Relaxed structures: Fm-3m NaF(100) on P63/mmc MoSe2(0001)

7 cells of NaF(100) on 8 of MoSe2(0001), with [011] along [11-20]; the film is strained by +3.0% and +1.9% in the plane and −0.6% along its normal. The learned potential PET-MAD placed the film on the substrate, for up to three pairs of terminations. DFT then relaxed up to 6 Å on each side of the interface, with the rest of the substrate held and the rest of the film rigid, and the same atoms of each slab alone.

The interface (56 F, 32 Mo, 56 Na and 64 Se atoms), relaxed in r2SCAN+rVV10:
208
Lattice="3.31 0 0 0 22.9321 0 0 0 56" pbc="T T F"
Se 1.66 0.955 6.973
Se 0.005 3.822 6.973
Se 1.66 6.688 6.973
Se 0.005 9.555 6.973
Se 1.66 12.421 6.973
Se 0.005 15.288 6.973
Se 1.66 18.154 6.973
Se 0.005 21.021 6.973
Mo 0.003 1.91 8.627
Mo 1.658 4.777 8.627
Mo 0.003 7.643 8.627
Mo 1.658 10.51 8.627
Mo 0.003 13.376 8.627
Mo 1.658 16.243 8.627
Mo 0.003 19.109 8.627
Mo 1.658 21.976 8.627
Se 1.657 0.954 10.276
Se 0.002 3.82 10.276
Se 1.657 6.687 10.276
Se 0.002 9.553 10.276
Se 1.657 12.42 10.276
Se 0.002 15.286 10.276
Se 1.657 18.153 10.276
Se 0.002 21.02 10.276
Se 0 1.911 13.561
Se 1.655 4.777 13.561
Se 0 7.644 13.561
Se 1.655 10.51 13.561
Se 0 13.377 13.561
Se 1.655 16.244 13.561
Se 0 19.11 13.561
Se 1.655 21.977 13.561
Mo 1.655 0.956 15.221
Mo 0 3.822 15.221
Mo 1.655 6.688 15.221
Mo 0 9.555 15.221
Mo 1.655 12.422 15.221
Mo 0 15.288 15.221
Mo 1.655 18.155 15.221
Mo 0 21.021 15.221
Se 0 1.911 16.88
Se 1.655 4.777 16.88
Se 0 7.644 16.88
Se 1.655 10.51 16.88
Se 0 13.377 16.88
Se 1.655 16.244 16.88
Se 0 19.11 16.88
Se 1.655 21.977 16.88
Se 1.655 0.956 20.124
Se 0 3.822 20.124
Se 1.655 6.688 20.124
Se 0 9.555 20.124
Se 1.655 12.422 20.124
Se 0 15.288 20.124
Se 1.655 18.155 20.124
Se 0 21.021 20.124
Mo 0 1.911 21.784
Mo 1.655 4.777 21.784
Mo 0 7.644 21.784
Mo 1.655 10.51 21.784
Mo 0 13.377 21.784
Mo 1.655 16.244 21.784
Mo 0 19.11 21.784
Mo 1.655 21.977 21.784
Se 1.655 0.956 23.443
Se 0 3.822 23.443
Se 1.655 6.688 23.443
Se 0 9.555 23.443
Se 1.655 12.422 23.443
Se 0 15.288 23.443
Se 1.655 18.155 23.443
Se 0 21.021 23.443
Se 0 1.913 26.631
Se 1.653 4.787 26.644
Se 1.652 21.969 26.644
Se 0.002 7.654 26.679
Se 1.655 10.514 26.707
Se 0.001 13.374 26.721
Se 1.654 16.233 26.706
Se 0 19.098 26.677
Mo 1.656 0.958 28.287
Mo 3.308 3.819 28.293
Mo 1.656 6.68 28.323
Mo 1.655 18.16 28.344
Mo 3.307 21.026 28.309
Mo 0 9.549 28.357
Mo 1.656 12.416 28.375
Mo 3.309 15.29 28.371
Se 0.002 1.906 29.947
Se 1.652 4.755 29.959
Se 0.002 7.616 29.99
Se 1.654 10.494 30.021
Se 0.001 13.377 30.026
Se 1.654 16.265 30.019
Se 0 19.132 29.987
Se 1.652 21.995 29.957
Na 0.293 0.199 33.135
F 1.936 1.844 33.11
Na 0.292 3.488 33.135
F 1.959 5.136 33.144
Na 0.295 6.774 33.147
F 1.94 8.413 33.112
Na 0.29 10.047 33.132
F 1.952 11.685 33.133
F 1.949 14.938 33.128
Na 0.292 16.575 33.135
F 1.944 18.209 33.117
Na 0.295 19.846 33.15
F 1.958 21.483 33.142
Na 0.295 13.311 33.162
F 0.291 0.204 35.398
Na 1.945 1.842 35.394
F 0.291 3.481 35.398
Na 1.946 5.122 35.406
F 0.292 6.765 35.405
Na 1.945 8.402 35.397
F 0.292 10.035 35.4
Na 1.948 11.669 35.406
F 0.293 13.308 35.414
Na 1.947 14.943 35.405
F 0.292 16.579 35.401
Na 1.945 18.213 35.399
F 0.291 19.852 35.407
Na 1.946 21.493 35.406
Na 0.29 0.204 37.672
F 1.946 1.842 37.67
Na 0.293 3.479 37.672
F 1.948 5.118 37.674
Na 0.295 6.757 37.674
F 1.948 8.395 37.673
Na 0.294 10.031 37.675
F 1.949 11.668 37.676
Na 0.293 13.306 37.679
F 1.948 14.945 37.676
Na 0.292 16.582 37.675
F 1.946 18.219 37.673
Na 0.29 19.857 37.675
F 1.945 21.498 37.674
F 0.293 0.204 39.946
Na 1.948 1.842 39.946
F 0.293 3.48 39.946
Na 1.948 5.118 39.946
F 0.293 6.756 39.946
Na 1.948 8.394 39.946
F 0.293 10.032 39.946
Na 1.948 11.67 39.946
F 0.293 13.308 39.946
Na 1.948 14.946 39.946
F 0.293 16.584 39.946
Na 1.948 18.222 39.946
F 0.293 19.86 39.946
Na 1.948 21.498 39.946
Na 0.293 0.204 42.204
F 1.948 1.842 42.204
Na 0.293 3.48 42.204
F 1.948 5.118 42.204
Na 0.293 6.756 42.204
F 1.948 8.394 42.204
Na 0.293 10.032 42.204
F 1.948 11.67 42.204
Na 0.293 13.308 42.204
F 1.948 14.946 42.204
Na 0.293 16.584 42.204
F 1.948 18.222 42.204
Na 0.293 19.86 42.204
F 1.948 21.498 42.204
F 0.293 0.204 44.462
Na 1.948 1.842 44.462
F 0.293 3.48 44.462
Na 1.948 5.118 44.462
F 0.293 6.756 44.462
Na 1.948 8.394 44.462
F 0.293 10.032 44.462
Na 1.948 11.67 44.462
F 0.293 13.308 44.462
Na 1.948 14.946 44.462
F 0.293 16.584 44.462
Na 1.948 18.222 44.462
F 0.293 19.86 44.462
Na 1.948 21.498 44.462
Na 0.299 0.207 46.738
F 1.954 1.845 46.734
Na 0.299 3.483 46.738
F 1.954 5.121 46.734
Na 0.299 6.759 46.738
F 1.954 8.397 46.734
Na 0.299 10.035 46.738
F 1.954 11.673 46.734
Na 0.299 13.311 46.738
F 1.954 14.949 46.734
Na 0.299 16.587 46.738
F 1.954 18.225 46.734
Na 0.299 19.863 46.738
F 1.954 21.501 46.734
F 0.295 0.202 49.027
Na 1.948 1.839 48.995
F 0.295 3.478 49.027
Na 1.948 5.115 48.995
F 0.295 6.754 49.027
Na 1.948 8.392 48.995
F 0.295 10.03 49.027
Na 1.948 11.668 48.995
F 0.295 13.306 49.027
Na 1.948 14.944 48.995
F 0.295 16.582 49.027
Na 1.948 18.22 48.995
F 0.295 19.858 49.027
Na 1.948 21.495 48.995

The strained slab of Fm-3m NaF(100) alone (56 F and 56 Na atoms), relaxed in r2SCAN+rVV10:
112
Lattice="3.31 0 0 0 22.9321 0 0 0 30.24" pbc="T T F"
Na 0.29 0.198 7.19
F 1.945 1.838 7.163
Na 0.289 3.475 7.194
F 1.946 5.114 7.161
Na 0.291 6.751 7.194
F 1.948 8.389 7.163
Na 0.293 10.029 7.195
F 1.947 11.666 7.163
Na 0.289 13.305 7.193
F 1.944 14.944 7.16
Na 0.291 16.579 7.195
F 1.951 18.22 7.16
Na 0.296 19.856 7.19
F 1.951 21.496 7.157
F 0.291 0.199 9.457
Na 1.946 1.838 9.454
F 0.292 3.478 9.459
Na 1.946 5.114 9.455
F 0.291 6.753 9.459
Na 1.946 8.39 9.455
F 0.293 10.03 9.459
Na 1.947 11.666 9.454
F 0.29 13.306 9.457
Na 1.944 14.943 9.455
F 0.292 16.581 9.458
Na 1.951 18.218 9.452
F 0.297 19.857 9.456
Na 1.957 21.496 9.451
Na 0.286 0.199 11.73
F 1.945 1.841 11.729
Na 0.291 3.479 11.73
F 1.949 5.118 11.73
Na 0.292 6.755 11.731
F 1.95 8.394 11.73
Na 0.292 10.031 11.729
F 1.951 11.669 11.73
Na 0.294 13.305 11.73
F 1.948 14.943 11.729
Na 0.291 16.58 11.73
F 1.948 18.22 11.73
Na 0.294 19.857 11.729
F 1.946 21.496 11.728
F 0.293 0.204 14.001
Na 1.948 1.842 14.001
F 0.293 3.48 14.001
Na 1.948 5.118 14.001
F 0.293 6.756 14.001
Na 1.948 8.394 14.001
F 0.293 10.032 14.001
Na 1.948 11.67 14.001
F 0.293 13.308 14.001
Na 1.948 14.946 14.001
F 0.293 16.584 14.001
Na 1.948 18.222 14.001
F 0.293 19.86 14.001
Na 1.948 21.498 14.001
Na 0.293 0.204 16.259
F 1.948 1.842 16.259
Na 0.293 3.48 16.259
F 1.948 5.118 16.259
Na 0.293 6.756 16.259
F 1.948 8.394 16.259
Na 0.293 10.032 16.259
F 1.948 11.67 16.259
Na 0.293 13.308 16.259
F 1.948 14.946 16.259
Na 0.293 16.584 16.259
F 1.948 18.222 16.259
Na 0.293 19.86 16.259
F 1.948 21.498 16.259
F 0.293 0.204 18.518
Na 1.948 1.842 18.518
F 0.293 3.48 18.518
Na 1.948 5.118 18.518
F 0.293 6.756 18.518
Na 1.948 8.394 18.518
F 0.293 10.032 18.518
Na 1.948 11.67 18.518
F 0.293 13.308 18.518
Na 1.948 14.946 18.518
F 0.293 16.584 18.518
Na 1.948 18.222 18.518
F 0.293 19.86 18.518
Na 1.948 21.498 18.518
Na 0.299 0.207 20.793
F 1.955 1.845 20.789
Na 0.299 3.483 20.793
F 1.955 5.121 20.789
Na 0.299 6.759 20.793
F 1.955 8.397 20.789
Na 0.299 10.035 20.793
F 1.955 11.673 20.789
Na 0.299 13.311 20.793
F 1.955 14.949 20.789
Na 0.299 16.587 20.793
F 1.955 18.225 20.789
Na 0.299 19.863 20.793
F 1.955 21.501 20.789
F 0.295 0.202 23.083
Na 1.949 1.839 23.051
F 0.295 3.478 23.083
Na 1.949 5.116 23.051
F 0.295 6.754 23.083
Na 1.949 8.392 23.051
F 0.295 10.03 23.083
Na 1.949 11.668 23.051
F 0.295 13.306 23.083
Na 1.949 14.944 23.051
F 0.295 16.582 23.083
Na 1.949 18.22 23.051
F 0.295 19.858 23.083
Na 1.949 21.496 23.051
